Relaxed surfaces of TiHf2O6 (Pbcn)

Miller indices refer to the conventional cell with roughly a = 14.4 Å, b = 5.7 Å, c = 5.1 Å. A slab's termination, or an adsorbate's site, needn't be the most stable one. Unless it was free, the lattice is the bulk crystal's, which may come from another functional.

A (311) slab (32 Hf, 96 O and 16 Ti atoms), relaxed in r2SCAN:
144
Lattice="7.5694 0 0 2.7234 18.3361 0 0 0 26.6509" pbc="T T F"
O 2.273 10.893 7.515
O 6.313 4.581 7.777
O 3.536 13.361 7.882
O 4.028 0.723 7.962
O 6.783 9.937 7.997
O 3.372 3.767 8.082
O 7.325 7.123 8.096
O 5.733 16.344 8.095
O 2.914 16.182 8.187
O 8.049 13.128 8.43
Hf 3.869 11.508 8.527
O 4.564 6.9 8.574
Ti 6.104 8.339 8.601
O 1.149 0.578 8.687
Hf 8.31 11.043 8.705
Hf 2.698 2.052 8.783
O 0.842 3.187 8.846
Hf 7.869 5.286 8.771
O 4.242 9.368 8.849
Hf 9.684 14.413 8.781
Ti 7.175 17.524 8.829
Hf 4.762 4.849 8.935
O 7.974 15.685 8.873
Hf 6.369 14.418 9.063
Ti 4.201 16.964 9.068
Hf 7.015 1.757 9.264
Ti 3.075 7.969 9.3
O 5.596 12.467 9.443
O 2.092 6.225 9.532
O 1.545 9.084 9.565
O 8.777 18.317 9.668
O 5.389 2.877 9.81
O 2.542 11.777 9.956
O 4.678 15.156 9.981
O 5.986 17.756 10.192
O 6.621 5.401 10.28
O 6.404 8.474 10.43
O 2.848 2.253 10.757
O 7.617 10.976 10.752
O 2.207 14.434 10.794
O 3.402 17.024 10.949
O 3.941 4.829 10.98
O 7.029 14.075 11.011
O 3.433 7.758 11.09
O 7.532 1.625 11.167
Hf 8.248 9.06 11.424
Hf 6.176 12.204 11.45
Ti 2.539 5.911 11.468
O 4.673 10.768 11.526
Hf 4.668 2.912 11.741
O 1.23 4.557 11.679
Ti 3.942 15.188 11.71
Hf 9.443 18.053 11.717
O 7.993 16.618 11.832
O 8.364 7.043 11.888
Hf 5.022 8.831 11.905
Hf 2.876 11.959 11.944
O 4.368 13.355 11.94
O 4.94 0.927 12.102
Ti 7.048 5.672 12.104
Ti 8.438 14.818 12.145
Hf 1.459 2.621 12.246
Hf 6.191 17.82 12.194
O 2.133 10.055 12.424
O 6.204 3.896 12.597
O 5.645 6.787 12.592
O 5.331 15.997 12.672
O 8.84 12.892 12.768
O 1.939 0.623 12.861
O 6.768 9.359 12.905
O 2.535 15.415 13.09
O 3.225 3.132 13.268
O 2.93 6.16 13.383
O 6.343 12.213 13.561
O 9.679 18.269 13.746
O 4.215 8.669 13.79
O 7.607 14.736 13.883
O 3.547 11.631 13.979
O 0.51 2.505 14.059
O 7.52 5.397 14.053
O 6.745 17.574 14.227
Hf 4.695 6.672 14.405
Ti 6.675 3.62 14.547
O 8.783 8.365 14.548
Hf 2.686 9.808 14.457
Ti 8.009 12.81 14.506
Hf 1.132 0.462 14.746
O 4.51 14.273 14.711
Hf 6.001 15.67 14.707
O 5.36 2.25 14.763
O 8.454 11.01 14.819
Hf 1.486 6.38 14.91
Hf 7.004 9.576 14.934
Ti 4.936 12.44 14.941
O 4.925 4.735 14.972
O 4.205 16.861 15.125
Hf 5.476 0.232 15.227
Ti 3.616 3.382 15.183
Hf 2.702 15.424 15.201
O 6.192 7.668 15.483
O 2.721 1.534 15.561
O 9.418 13.554 15.64
O 2.213 4.464 15.671
O 5.476 10.604 15.702
O 3.306 7.04 15.894
O 6.671 13.194 15.857
O 8.83 16.653 15.899
O 7.32 0.819 16.221
O 7.103 3.892 16.371
O 2.892 9.873 16.459
O 4.2 12.473 16.67
O 6.336 15.852 16.695
O 8.335 6.416 16.841
O 7.671 9.312 16.983
O 4.609 0.209 17.086
O 4.063 3.067 17.119
O 3.282 15.161 17.208
Ti 3.079 1.323 17.35
Hf 6.709 7.536 17.387
Ti 4.676 10.665 17.582
Hf 2.509 13.21 17.588
Hf 1.393 4.443 17.716
O 5.312 6.105 17.805
Ti 1.702 10.104 17.822
O 8.473 11.943 17.778
O 4.636 18.26 17.802
Hf 5.855 4.007 17.88
Hf 3.456 7.24 17.868
Hf 6.763 13.215 17.87
Hf 8.138 16.586 17.946
O 5.006 8.715 17.964
Ti 7.619 0.954 18.05
O 1.591 2.393 18.077
Hf 5.009 16.121 18.124
O 8.399 14.501 18.221
O 5.964 11.447 18.464
O 6.399 2.169 18.554
O 2.783 5.526 18.569
O 3.144 11.284 18.556
O 2.127 8.569 18.688
O 9.664 17.691 18.653
O 5.342 14.268 18.769
O 7.411 4.711 18.874
O 6.605 16.735 19.135

A (311) slab (32 Hf, 96 O and 16 Ti atoms), relaxed in r2SCAN:
144
Lattice="7.5694 0 0 2.7234 18.3361 0 0 0 27.5413" pbc="T T F"
O 2.982 6.316 7.984
O 9.529 14.345 7.955
O 9.694 18.317 8.208
O 4.203 8.772 8.399
O 6.969 14.302 8.354
O 0.422 2.523 8.531
O 7.499 5.353 8.479
O 6.739 17.554 8.483
O 3.719 11.717 8.678
Ti 8.362 13.244 8.821
O 8.397 11.205 8.871
O 5.261 2.303 9.032
Hf 4.56 6.87 9.027
O 8.818 8.538 8.957
Ti 6.793 3.753 9.066
Hf 2.846 9.964 9.093
Hf 0.976 0.685 9.182
Hf 1.467 6.417 9.201
Hf 6.017 15.865 9.205
O 4.197 16.918 9.17
O 4.939 4.763 9.29
Hf 5.422 0.243 9.362
O 4.48 14.365 9.355
Hf 2.708 15.471 9.424
Hf 7.195 9.676 9.666
Ti 3.762 3.307 9.751
Ti 4.843 12.6 9.804
O 2.778 1.627 9.938
O 6.328 7.82 9.921
O 2.247 4.472 10.009
O 8.705 16.591 10.193
O 5.476 10.605 10.31
O 9.293 13.788 10.31
O 3.276 7.075 10.484
O 6.622 12.931 10.509
O 7.317 0.767 10.719
O 7.104 3.847 10.891
O 2.885 9.982 11.103
O 8.345 6.339 11.242
O 6.237 15.958 11.183
O 4.623 0.214 11.415
O 4.028 12.451 11.442
O 4.118 3.124 11.549
O 7.774 9.407 11.522
O 3.284 15.428 11.601
Hf 1.424 4.396 11.883
Ti 3.237 1.287 11.989
O 5.413 6.102 12.028
Hf 6.894 7.503 11.958
Ti 4.666 10.484 12.027
Hf 8.077 16.644 12.141
O 4.647 18.258 12.112
Hf 2.527 13.612 12.207
O 1.502 2.391 12.322
O 5.041 8.706 12.316
O 8.713 12.004 12.325
Hf 5.721 4.141 12.393
Ti 0.176 1.003 12.533
Hf 3.585 7.211 12.475
Hf 6.867 13.174 12.459
Ti 1.634 10.248 12.637
O 8.29 14.665 12.592
Hf 4.809 16.297 12.62
O 2.876 5.358 12.927
O 5.996 11.358 13.039
O 9.599 17.615 13.048
O 6.362 2.148 13.056
O 1.998 8.243 13.21
O 5.324 14.302 13.235
O 7.507 4.712 13.325
O 3.289 10.693 13.509
O 6.642 16.837 13.703
O 3.651 1.499 13.838
O 7.004 7.643 14.033
O 2.786 13.624 14.216
O 4.969 4.034 14.307
O 8.295 10.093 14.331
O 0.694 0.721 14.493
O 4.297 6.978 14.502
O 3.931 16.188 14.485
O 7.417 12.978 14.614
Hf 5.483 2.039 14.921
O 2.003 3.671 14.949
Ti 8.659 8.088 14.905
Ti 10.117 17.333 15.008
Hf 3.426 5.162 15.082
Hf 6.708 11.125 15.066
Hf 4.572 14.195 15.148
O 1.58 6.332 15.216
O 5.252 9.63 15.225
O 8.791 15.945 15.22
Hf 7.766 4.724 15.334
O 5.646 0.078 15.429
Hf 2.216 1.692 15.401
Ti 5.627 7.852 15.514
O 4.88 12.234 15.513
Hf 3.399 10.833 15.584
Ti 7.056 17.049 15.552
Hf 8.869 13.94 15.659
O 7.009 2.909 15.94
O 2.519 8.929 16.019
O 6.175 15.212 15.992
O 6.265 5.885 16.099
O 5.67 18.122 16.127
O 1.948 11.997 16.299
O 4.055 2.378 16.358
O 7.408 8.354 16.438
O 3.189 14.489 16.65
O 2.976 17.569 16.822
O 3.67 5.405 17.033
O 7.017 11.261 17.057
O 1 4.548 17.231
O 4.817 7.731 17.232
O 1.587 1.745 17.348
O 8.046 13.865 17.533
O 3.965 10.516 17.62
O 7.515 16.709 17.603
Ti 5.45 5.736 17.737
Ti 6.531 15.029 17.791
Hf 3.098 8.66 17.875
Hf 7.585 2.865 18.118
O 5.812 3.971 18.186
Hf 4.871 18.093 18.18
Hf 4.276 2.471 18.336
Hf 8.826 11.919 18.34
O 5.354 13.573 18.252
O 6.095 1.418 18.372
Hf 7.447 8.372 18.448
Hf 9.317 17.651 18.359
Hf 5.733 11.467 18.515
Ti 3.5 14.583 18.475
O 5.031 16.033 18.51
O 1.475 9.798 18.584
Ti 1.931 5.092 18.72
O 1.896 7.131 18.67
O 6.573 6.619 18.863
O 9.871 15.813 19.01
O 3.554 0.782 19.058
O 6.09 9.564 19.143
O 2.794 12.983 19.063
O 3.324 4.034 19.187
O 0.599 0.019 19.333
O 0.764 3.991 19.586
O 7.311 12.02 19.558

A (010) slab (16 Hf, 48 O and 8 Ti atoms), relaxed in r2SCAN:
72
Lattice="5.0961 0 0 0 14.4368 0 0 0 25.0894" pbc="T T F"
O 5.077 3.57 7.58
O 2.702 6.173 7.559
O 4.942 8.264 7.559
O 2.567 10.867 7.58
O 2.701 1.085 7.662
O 4.943 13.351 7.662
Ti 1.274 7.218 8.148
Hf 1.307 2.37 8.449
Hf 1.241 12.067 8.449
Ti 3.822 0 8.636
Hf 3.945 4.912 8.587
Hf 3.7 9.525 8.587
O 0.49 5.98 9.213
O 2.058 8.457 9.213
O 2.417 3.771 9.271
O 0.131 10.666 9.271
O 0.069 1.148 9.415
O 2.479 13.289 9.415
O 2.652 1.199 10.286
O 4.985 3.693 10.269
O 2.659 10.744 10.269
O 4.992 13.238 10.286
O 3.096 5.974 10.389
O 4.548 8.463 10.389
Ti 1.274 0 10.858
Hf 1.432 4.869 10.931
Hf 1.116 9.568 10.931
Hf 3.967 2.326 11.387
Hf 3.677 12.111 11.387
Ti 3.822 7.218 11.56
O 0.504 1.211 12.023
O 2.369 3.478 12.046
O 0.285 6.133 12.026
O 2.263 8.304 12.026
O 0.179 10.959 12.046
O 2.044 13.226 12.023
O 4.917 3.478 13.043
O 2.727 10.959 13.043
O 3.052 1.211 13.067
O 2.834 6.133 13.063
O 4.811 8.304 13.063
O 4.592 13.226 13.067
Ti 1.274 7.218 13.529
Hf 1.419 2.326 13.703
Hf 1.129 12.111 13.703
Ti 3.822 0 14.232
Hf 3.98 4.869 14.159
Hf 3.664 9.568 14.159
O 0.548 5.974 14.7
O 2 8.463 14.7
O 0.104 1.199 14.804
O 2.437 3.693 14.82
O 0.111 10.744 14.82
O 2.444 13.238 14.804
O 2.617 1.148 15.674
O 5.027 13.289 15.674
O 4.965 3.771 15.819
O 2.679 10.666 15.819
O 3.038 5.98 15.876
O 4.606 8.457 15.876
Ti 1.274 0 16.453
Hf 1.397 4.912 16.503
Hf 1.152 9.525 16.503
Hf 3.855 2.37 16.641
Hf 3.789 12.067 16.641
Ti 3.822 7.218 16.941
O 0.153 1.085 17.427
O 2.395 13.351 17.427
O 2.529 3.57 17.509
O 0.154 6.173 17.53
O 2.394 8.264 17.53
O 0.019 10.867 17.509

A (110) slab (16 Hf, 48 O and 8 Ti atoms), relaxed in r2SCAN:
72
Lattice="5.0961 0 0 0 15.4837 0 0 0 25.1374" pbc="T T F"
O 0.008 6.894 7.504
O 2.54 14.636 7.504
O 2.673 5.059 8.216
O 4.971 12.801 8.216
O 2.178 2.036 8.278
O 0.37 9.778 8.278
Hf 3.547 0.679 8.353
Hf 4.097 8.421 8.353
Ti 1.315 6.204 8.561
Ti 1.233 13.946 8.561
O 0.334 0.026 8.922
O 2.214 7.768 8.922
O 4.632 2.5 9.078
O 3.012 10.242 9.078
Hf 3.704 4.185 9.693
Hf 3.94 11.927 9.693
O 0.37 5.272 9.836
O 2.178 13.014 9.836
Hf 1.171 1.741 9.976
Hf 1.377 9.483 9.976
O 2.885 0.319 10.164
O 4.759 8.061 10.164
O 2.194 3.311 10.758
O 0.354 11.052 10.758
O 2.949 5.829 10.987
O 4.695 13.571 10.987
O 0.311 0.788 11.657
O 4.728 3.636 11.679
O 2.237 8.53 11.657
O 2.917 11.377 11.679
Hf 1.251 4.876 11.847
Ti 3.786 7.335 11.764
Hf 1.297 12.618 11.847
Ti 3.858 15.077 11.764
O 0.3 6.551 12.417
O 2.248 14.293 12.417
O 2.848 1.19 12.72
O 4.796 8.932 12.72
Hf 3.8 2.866 13.29
Hf 3.845 10.608 13.29
Ti 1.238 0.407 13.373
Ti 1.31 8.149 13.373
O 2.18 4.106 13.459
O 2.859 6.954 13.48
O 0.369 11.848 13.459
O 4.785 14.696 13.48
O 0.401 1.913 14.15
O 2.147 9.655 14.15
O 4.743 4.431 14.379
O 2.902 12.173 14.379
O 0.337 7.422 14.974
O 2.211 15.164 14.974
Hf 3.719 6.001 15.161
Hf 3.926 13.743 15.161
O 2.918 2.47 15.301
O 4.726 10.212 15.301
Hf 1.156 3.557 15.444
Hf 1.392 11.299 15.444
O 2.084 5.242 16.059
O 0.464 12.984 16.059
O 2.882 7.715 16.215
O 4.762 15.457 16.215
Ti 3.863 1.538 16.576
Ti 3.781 9.28 16.576
Hf 0.999 7.063 16.785
Hf 1.549 14.805 16.785
O 0.125 2.683 16.922
O 4.726 5.706 16.86
O 2.423 10.425 16.922
O 2.918 13.448 16.86
O 2.556 0.848 17.633
O 5.088 8.59 17.633

A (210) slab (24 Hf, 72 O and 12 Ti atoms), relaxed in r2SCAN:
108
Lattice="5.0961 0 0 0 18.2681 0 0 0 28.1142" pbc="T T F"
O 2.141 10.701 7.461
O 4.954 16.323 7.7
O 0.437 0.949 7.756
O 2.643 7.488 7.775
O 0.965 13.686 7.938
Hf 1.471 8.956 8.226
Hf 4.086 17.971 8.152
Ti 1.172 11.962 8.351
O 3.084 1.8 8.614
O 4.918 10.705 8.604
O 2.519 4.759 8.778
Hf 1.239 15.477 8.862
O 2.233 17.371 8.862
Ti 3.764 3.417 9.202
O 4.874 5.175 9.329
O 0.039 8.035 9.291
Hf 3.516 6.717 9.402
O 3.064 14.616 9.423
Hf 1.389 1.015 9.489
O 0.41 2.842 9.835
O 2.485 8.97 9.964
O 2.043 11.836 9.967
O 4.8 18.072 10.011
Ti 1.267 4.621 10.308
Hf 3.745 10.705 10.266
O 1.912 6.392 10.642
O 0.387 15.268 10.649
O 2.926 3.443 10.824
O 4.598 12.531 10.804
Ti 3.772 14.345 10.983
Hf 0.966 8.162 11.347
O 2.233 0.64 11.438
O 0.217 10.039 11.368
O 4.392 7.054 11.552
O 2.937 16.018 11.716
Hf 3.885 17.78 11.819
Hf 1.156 12.001 11.936
O 0.579 4.357 12.111
O 2.254 13.658 12.061
O 2.784 10.719 12.203
O 4.819 1.37 12.388
Hf 4.005 3.182 12.538
Ti 1.265 15.402 12.585
O 0.548 17.121 12.774
O 2.197 7.902 12.959
O 4.832 14.306 12.954
O 3.11 5.109 13.14
Ti 3.794 6.822 13.317
Hf 1.385 0.776 13.459
O 2.298 2.611 13.559
O 0.226 11.536 13.681
O 4.797 8.595 13.775
O 3.084 17.938 13.808
Hf 3.687 10.331 13.974
Hf 1.409 4.508 14.141
O 0.3 6.243 14.339
O 2.012 15.169 14.306
O 4.87 3.302 14.433
O 2.798 12.227 14.555
Hf 3.711 14.062 14.656
Ti 1.302 8.016 14.797
O 1.986 9.73 14.974
O 0.264 0.532 15.16
O 2.899 6.936 15.155
O 4.549 15.986 15.34
Ti 3.831 17.705 15.529
Hf 1.091 11.656 15.577
O 0.277 13.468 15.727
O 2.312 4.12 15.911
O 4.517 10.482 16.003
O 2.843 1.18 16.053
Hf 3.94 2.838 16.178
Hf 1.212 15.326 16.295
O 2.159 17.089 16.398
O 0.704 7.785 16.562
O 4.879 4.799 16.746
O 2.863 14.199 16.677
Hf 4.13 6.676 16.768
Ti 1.324 0.494 17.131
O 0.498 2.307 17.31
O 2.17 11.395 17.29
O 3.184 8.447 17.472
O 4.709 17.839 17.465
Hf 1.351 4.134 17.848
Ti 3.83 10.218 17.806
O 3.053 3.002 18.147
O 0.296 15.035 18.103
O 2.611 5.869 18.151
O 4.686 11.996 18.28
Hf 3.707 13.824 18.625
O 2.032 0.222 18.691
Hf 1.58 8.121 18.712
O 5.058 6.804 18.823
O 0.222 9.663 18.785
Ti 1.332 11.421 18.912
O 2.577 10.079 19.337
O 2.864 15.735 19.252
Hf 3.857 17.63 19.252
O 0.179 4.133 19.51
O 2.012 13.039 19.5
Ti 3.924 2.877 19.764
Hf 3.625 5.882 19.888
Hf 1.011 15.136 19.963
O 4.131 1.153 20.176
O 2.453 7.351 20.339
O 4.659 13.889 20.358
O 0.142 16.783 20.414
O 2.955 4.138 20.653

A (310) slab (24 Hf, 72 O and 12 Ti atoms), relaxed in r2SCAN:
108
Lattice="5.0961 0 0 0 22.1439 0 0 0 25.0865" pbc="T T F"
O 1.044 1.226 7.135
O 1.51 4.717 7.089
O 0.946 8.468 7.102
O 1.504 12.298 7.135
O 1.038 15.789 7.089
O 1.602 19.54 7.102
Ti 1.508 2.95 7.738
Hf 1.346 10.357 7.744
Ti 1.04 14.022 7.738
Hf 1.202 21.429 7.744
Hf 1.128 6.585 7.784
Hf 1.42 17.657 7.784
O 3.173 2.538 8.182
O 3.116 9.847 8.241
O 4.472 13.61 8.182
O 4.529 20.919 8.241
O 4.452 6.121 8.391
O 3.193 17.193 8.391
O 0.663 3.242 9.39
O 1.885 14.314 9.39
O 2.099 6.924 9.478
O 0.436 10.63 9.489
O 0.449 17.996 9.478
O 2.112 21.702 9.489
Hf 3.96 2.418 9.992
Hf 3.684 13.49 9.992
Ti 3.813 6.124 10.092
Hf 3.764 9.714 10.103
Ti 3.831 17.196 10.092
Hf 3.88 20.786 10.103
O 4.755 0.577 10.309
O 3.12 4.375 10.289
O 2.889 11.649 10.309
O 4.524 15.447 10.289
O 4.705 7.943 10.356
O 2.939 19.015 10.356
O 2.283 1.97 11.144
O 0.325 5.658 11.111
O 2.025 9.219 11.146
O 0.265 13.042 11.144
O 2.223 16.729 11.111
O 0.523 20.291 11.146
Ti 1.238 7.526 11.326
Ti 1.31 18.598 11.326
Hf 1.327 0.223 11.448
Hf 1.415 3.969 11.366
Hf 1.221 11.295 11.448
Hf 1.133 15.041 11.366
O 4.854 2.879 11.909
O 2.846 6.576 11.894
O 2.79 13.951 11.909
O 4.798 17.648 11.894
O 4.601 10.291 12.033
O 3.044 21.363 12.033
O 0.496 7.609 13.053
O 2.052 18.681 13.053
O 0.298 0.252 13.192
O 2.306 3.949 13.177
O 2.25 11.324 13.192
O 0.242 15.02 13.177
Hf 3.875 6.605 13.639
Hf 3.769 17.677 13.639
Hf 3.964 2.859 13.721
Hf 3.681 13.931 13.721
Ti 3.858 10.374 13.76
Ti 3.786 21.446 13.76
O 4.831 4.858 13.942
O 3.071 8.681 13.94
O 2.813 15.93 13.942
O 4.573 19.753 13.94
O 2.873 1.171 13.976
O 4.771 12.242 13.976
O 0.391 9.957 14.73
O 2.157 21.029 14.73
O 0.572 2.453 14.798
O 2.207 6.251 14.778
O 1.976 13.525 14.798
O 0.341 17.323 14.778
Ti 1.265 0.704 14.994
Hf 1.332 8.186 14.984
Ti 1.283 11.776 14.994
Hf 1.216 19.258 14.984
Hf 1.412 4.41 15.094
Hf 1.136 15.482 15.094
O 4.66 7.27 15.598
O 2.997 10.976 15.608
O 2.984 18.342 15.598
O 4.648 22.048 15.608
O 3.211 3.586 15.697
O 4.433 14.658 15.697
O 1.904 0.707 16.696
O 0.645 11.779 16.696
O 1.98 8.053 16.846
O 0.568 19.125 16.846
O 0.625 4.29 16.904
O 1.923 15.362 16.904
Hf 3.676 0.243 17.302
Ti 4.056 3.878 17.348
Hf 3.75 7.543 17.342
Hf 3.969 11.315 17.302
Ti 3.588 14.95 17.348
Hf 3.894 18.615 17.342
O 4.058 2.111 17.998
O 3.592 5.602 17.951
O 4.15 9.432 17.984
O 3.586 13.183 17.998
O 4.052 16.674 17.951
O 3.494 20.504 17.984

A (100) slab (8 Hf, 24 O and 4 Ti atoms), relaxed in r2SCAN with the first 16 atoms held:
36
Lattice="5.0961 0 0 0 5.597 0 0 0 29.2437" pbc="T T F"
O 4.838 0.552 12.036
O 2.29 5.045 12.036
O 2.29 2.246 12.299
O 4.838 3.351 12.299
Hf 3.94 1.725 13.425
Hf 1.392 3.872 13.425
O 0.552 2.154 14.525
O 3.1 3.443 14.525
O 2.877 0.571 14.718
O 0.329 5.026 14.718
Ti 1.274 0.953 15.777
Ti 3.822 4.644 15.777
O 4.767 0.571 16.835
O 2.219 5.026 16.835
O 1.996 2.154 17.028
O 4.544 3.443 17.028
O 2.102 2.313 7.58
O 4.65 3.284 7.58
Ti 3.548 2.15 8.603
Ti 1 3.447 8.603
O 3.081 0.624 9.738
O 0.256 2.22 9.731
O 2.804 3.377 9.731
O 0.533 4.973 9.738
Hf 1.439 1.016 10.91
Hf 3.987 4.581 10.91
Hf 3.736 1.767 18.126
Hf 1.188 3.83 18.126
O 0.234 2.282 19.314
O 2.783 3.315 19.314
O 2.768 0.536 19.428
O 0.22 5.061 19.428
Hf 0.991 0.845 20.631
Hf 3.539 4.752 20.631
O 4.501 0.577 21.674
O 1.953 5.02 21.674

A (010) slab (24 Hf, 72 O and 12 Ti atoms), relaxed in r2SCAN with the first 50 atoms held:
108
Lattice="5.0961 0 0 0 14.4368 0 0 0 30.6864" pbc="T T F"
Ti 3.822 7.218 11.592
O 0.552 1.251 11.9
O 1.996 13.186 11.9
O 2.29 3.478 11.992
O 0.329 6.16 11.974
O 2.219 8.277 11.974
O 0.258 10.959 11.992
O 4.838 3.478 13.097
O 2.877 6.16 13.116
O 4.767 8.277 13.116
O 2.806 10.959 13.097
O 3.1 1.251 13.189
O 4.544 13.186 13.189
Ti 1.274 7.218 13.498
Hf 1.392 2.352 13.618
Hf 1.156 12.085 13.618
Hf 3.94 4.867 14.27
Hf 3.704 9.57 14.27
Ti 3.822 0 14.39
O 0.552 5.967 14.699
O 1.996 8.47 14.699
O 0.329 1.058 14.772
O 2.29 3.741 14.791
O 0.258 10.696 14.791
O 2.219 13.379 14.772
O 2.877 1.058 15.914
O 4.838 3.741 15.895
O 2.806 10.696 15.895
O 4.767 13.379 15.914
O 3.1 5.967 15.988
O 4.544 8.47 15.988
Ti 1.274 0 16.296
Hf 1.392 4.867 16.416
Hf 1.156 9.57 16.416
Hf 3.94 2.352 17.068
Hf 3.704 12.085 17.068
Ti 3.822 7.218 17.189
O 0.552 1.251 17.497
O 1.996 13.186 17.497
O 2.29 3.478 17.589
O 0.329 6.16 17.571
O 2.219 8.277 17.571
O 0.258 10.959 17.589
O 4.838 3.478 18.694
O 2.877 6.16 18.713
O 4.767 8.277 18.713
O 2.806 10.959 18.694
O 3.1 1.251 18.786
O 4.544 13.186 18.786
Ti 1.274 7.218 19.095
O 5.032 3.61 7.501
O 2.691 6.169 7.528
O 4.953 8.268 7.528
O 2.613 10.827 7.501
O 2.775 1.142 7.598
O 4.869 13.295 7.598
Ti 1.274 7.218 8.115
Hf 1.305 2.394 8.274
Hf 1.243 12.042 8.274
Ti 3.822 0 8.604
Hf 3.916 4.907 8.572
Hf 3.728 9.529 8.572
O 0.208 1.095 9.236
O 2.352 3.766 9.204
O 0.472 5.977 9.166
O 2.076 8.46 9.166
O 0.196 10.671 9.204
O 2.34 13.342 9.236
O 2.796 1.116 10.293
O 4.896 3.693 10.253
O 2.748 10.743 10.253
O 4.849 13.321 10.293
O 3.085 5.97 10.397
O 4.559 8.467 10.397
Ti 1.274 0 10.73
Hf 1.389 4.868 10.85
Hf 1.159 9.569 10.85
Hf 3.937 2.338 11.437
Hf 3.707 12.099 11.437
Hf 1.389 2.338 19.25
Hf 1.159 12.099 19.25
Hf 3.937 4.868 19.837
Hf 3.707 9.569 19.837
Ti 3.822 0 19.956
O 0.537 5.97 20.29
O 2.011 8.467 20.29
O 0.247 1.116 20.393
O 2.348 3.693 20.433
O 0.2 10.743 20.433
O 2.301 13.321 20.393
O 2.756 1.095 21.451
O 4.901 3.766 21.482
O 3.02 5.977 21.52
O 4.624 8.46 21.52
O 2.744 10.671 21.482
O 4.888 13.342 21.451
Ti 1.274 0 22.083
Hf 1.368 4.907 22.114
Hf 1.18 9.529 22.114
Hf 3.853 2.394 22.413
Hf 3.791 12.042 22.413
Ti 3.822 7.218 22.572
O 0.227 1.142 23.088
O 2.321 13.295 23.088
O 2.484 3.61 23.186
O 0.143 6.169 23.158
O 2.405 8.268 23.158
O 0.064 10.827 23.186
